Relaxed structures: ScPt12Sn3

One point defect at a time was put into ScPt12Sn3: Sn vacancy (site 2 of 2); Pt vacancy (site 1 of 5); H interstitial. The perfect cell has 32 atoms. Its lattice was held, and the atoms relaxed.

A neutral Sn vacancy (site 2 of 2) in ScPt12Sn3 (P4/mmm), 32-atom cell, relaxed in r2SCAN:
{"group": "I4mm", "cell": {"a": 5.671, "c": 32.162}, "sites": [["Pt", "4b", 0, 0.5, 0.1243], ["Pt", "4b", 0, 0.5, 0.251], ["Pt", "4b", 0, 0.5, 0.3756], ["Pt", "4b", 0, 0.5, 0.4982], ["Pt", "8c", 0.2444, 0.2444, 0.936], ["Pt", "8c", 0.246, 0.246, 0.8159], ["Pt", "8c", 0.2491, 0.2491, 0.188], ["Pt", "8c", 0.2493, 0.2493, 0.5597], ["Sc", "2a", 0, 0, 0.4957], ["Sc", "2a", 0, 0, 0.9982], ["Sn", "2a", 0, 0, 0.1238], ["Sn", "2a", 0, 0, 0.2548], ["Sn", "2a", 0, 0, 0.3764], ["Sn", "2a", 0, 0, 0.6245], ["Sn", "2a", 0, 0, 0.753]]}

A neutral Sn vacancy (site 2 of 2) in ScPt12Sn3 (P4/mmm), 32-atom cell, relaxed in PBEsol:
{"group": "I4mm", "cell": {"a": 5.641, "c": 31.999}, "sites": [["Pt", "4b", 0, 0.5, 0.1242], ["Pt", "4b", 0, 0.5, 0.2511], ["Pt", "4b", 0, 0.5, 0.3757], ["Pt", "4b", 0, 0.5, 0.4982], ["Pt", "8c", 0.2443, 0.2443, 0.9362], ["Pt", "8c", 0.2456, 0.2456, 0.816], ["Pt", "8c", 0.249, 0.249, 0.188], ["Pt", "8c", 0.2493, 0.2493, 0.5596], ["Sc", "2a", 0, 0, 0.4957], ["Sc", "2a", 0, 0, 0.9981], ["Sn", "2a", 0, 0, 0.1236], ["Sn", "2a", 0, 0, 0.2549], ["Sn", "2a", 0, 0, 0.3766], ["Sn", "2a", 0, 0, 0.6242], ["Sn", "2a", 0, 0, 0.7527]]}

A neutral Pt vacancy (site 1 of 5) in ScPt12Sn3 (P4/mmm), 32-atom cell, relaxed in r2SCAN:
{"group": "I4/mmm", "cell": {"a": 5.671, "c": 32.162}, "sites": [["Pt", "2a", 0, 0, 0], ["Pt", "4e", 0, 0, 0.1259], ["Pt", "4e", 0, 0, 0.25], ["Pt", "4e", 0, 0, 0.3765], ["Pt", "16m", 0.2475, 0.2475, 0.4397], ["Pt", "16m", 0.249, 0.249, 0.3129], ["Sc", "4c", 0, 0.5, 0], ["Sn", "4d", 0, 0.5, 0.25], ["Sn", "8g", 0, 0.5, 0.1229]]}

A neutral Pt vacancy (site 1 of 5) in ScPt12Sn3 (P4/mmm), 32-atom cell, relaxed in PBEsol:
{"group": "I4/mmm", "cell": {"a": 5.641, "c": 31.999}, "sites": [["Pt", "2a", 0, 0, 0], ["Pt", "4e", 0, 0, 0.1256], ["Pt", "4e", 0, 0, 0.25], ["Pt", "4e", 0, 0, 0.3765], ["Pt", "16m", 0.2475, 0.2475, 0.4399], ["Pt", "16m", 0.2492, 0.2492, 0.313], ["Sc", "4c", 0, 0.5, 0], ["Sn", "4d", 0, 0.5, 0.25], ["Sn", "8g", 0, 0.5, 0.1227]]}

A neutral H interstitial in ScPt12Sn3 (P4/mmm), 32-atom cell, relaxed in r2SCAN:
33
Lattice="4.0101 4.0101 0 4.0101 -4.0101 0 0 -4.0101 -16.0808" pbc="T T T"
H 4.348 -5.954 -15.729
Pt 3.948 -5.954 -14.065
Pt 5.994 -3.957 -14.117
Pt 1.984 -3.942 -14.117
Pt 3.999 -1.944 -14.114
Sn 4.001 -3.934 -12.093
Pt 1.984 -1.944 -12.073
Pt 6.014 -1.944 -12.067
Sn 4.001 0.046 -12.093
Pt 6.007 -3.95 -10.062
Pt 1.997 -3.948 -10.062
Pt 4.002 -1.944 -10.08
Pt 4.002 -5.954 -10.046
Pt 2.019 -1.944 -8.05
Sn 4.003 -3.953 -8.047
Pt 5.986 -1.944 -8.049
Sn 4.003 0.064 -8.047
Pt 4.004 2.066 -6.055
Pt 4.003 -1.944 -6.014
Pt 1.998 0.061 -6.036
Pt 6.008 0.06 -6.036
Sn 4.002 -3.942 -4.003
Pt 1.974 -1.944 -4.028
Pt 6.029 -1.944 -4.028
Sn 4.002 0.054 -4.003
Pt 3.994 -1.944 -2.011
Pt 1.998 0.057 -1.995
Pt 6.008 0.064 -1.995
Pt 4.009 2.066 -1.985
Pt 1.986 -1.944 -0.017
Pt 6.037 -1.944 -0.049
Sc 8.004 -0.004 -0.025
Sc 3.994 0.126 -0.025

A neutral H interstitial in ScPt12Sn3 (P4/mmm), 32-atom cell, relaxed in PBEsol:
33
Lattice="3.9891 3.9891 0 3.9891 -3.9891 0 0 -3.9891 -15.9997" pbc="T T T"
H 4.175 -5.923 -15.809
Pt 3.963 -5.923 -14.032
Pt 1.985 -3.926 -14.044
Pt 5.974 -3.931 -14.044
Pt 3.983 -1.934 -14.039
Sn 3.985 -3.92 -12.035
Pt 1.972 -1.934 -12.014
Pt 5.998 -1.934 -12.014
Sn 3.985 0.051 -12.035
Pt 3.985 -5.923 -9.995
Pt 1.991 -3.928 -10.011
Pt 5.98 -3.929 -10.011
Pt 3.987 -1.934 -10.031
Sn 3.986 -3.931 -8.003
Pt 2.005 -1.934 -8.006
Pt 5.966 -1.934 -8.005
Sn 3.986 0.062 -8.003
Pt 3.985 -1.934 -5.987
Pt 1.991 0.061 -5.998
Pt 5.98 0.06 -5.998
Pt 3.986 2.055 -6.005
Sn 3.984 -3.924 -3.973
Pt 1.981 -1.934 -3.995
Pt 5.987 -1.934 -3.996
Sn 3.984 0.055 -3.973
Pt 3.976 -1.934 -1.975
Pt 1.988 0.059 -1.971
Pt 5.977 0.062 -1.971
Pt 3.985 2.055 -1.967
Pt 1.984 -1.934 -0.011
Pt 5.989 -1.934 -0.02
Sc 3.979 0.144 -0.014
Sc 3.979 3.966 -0.014
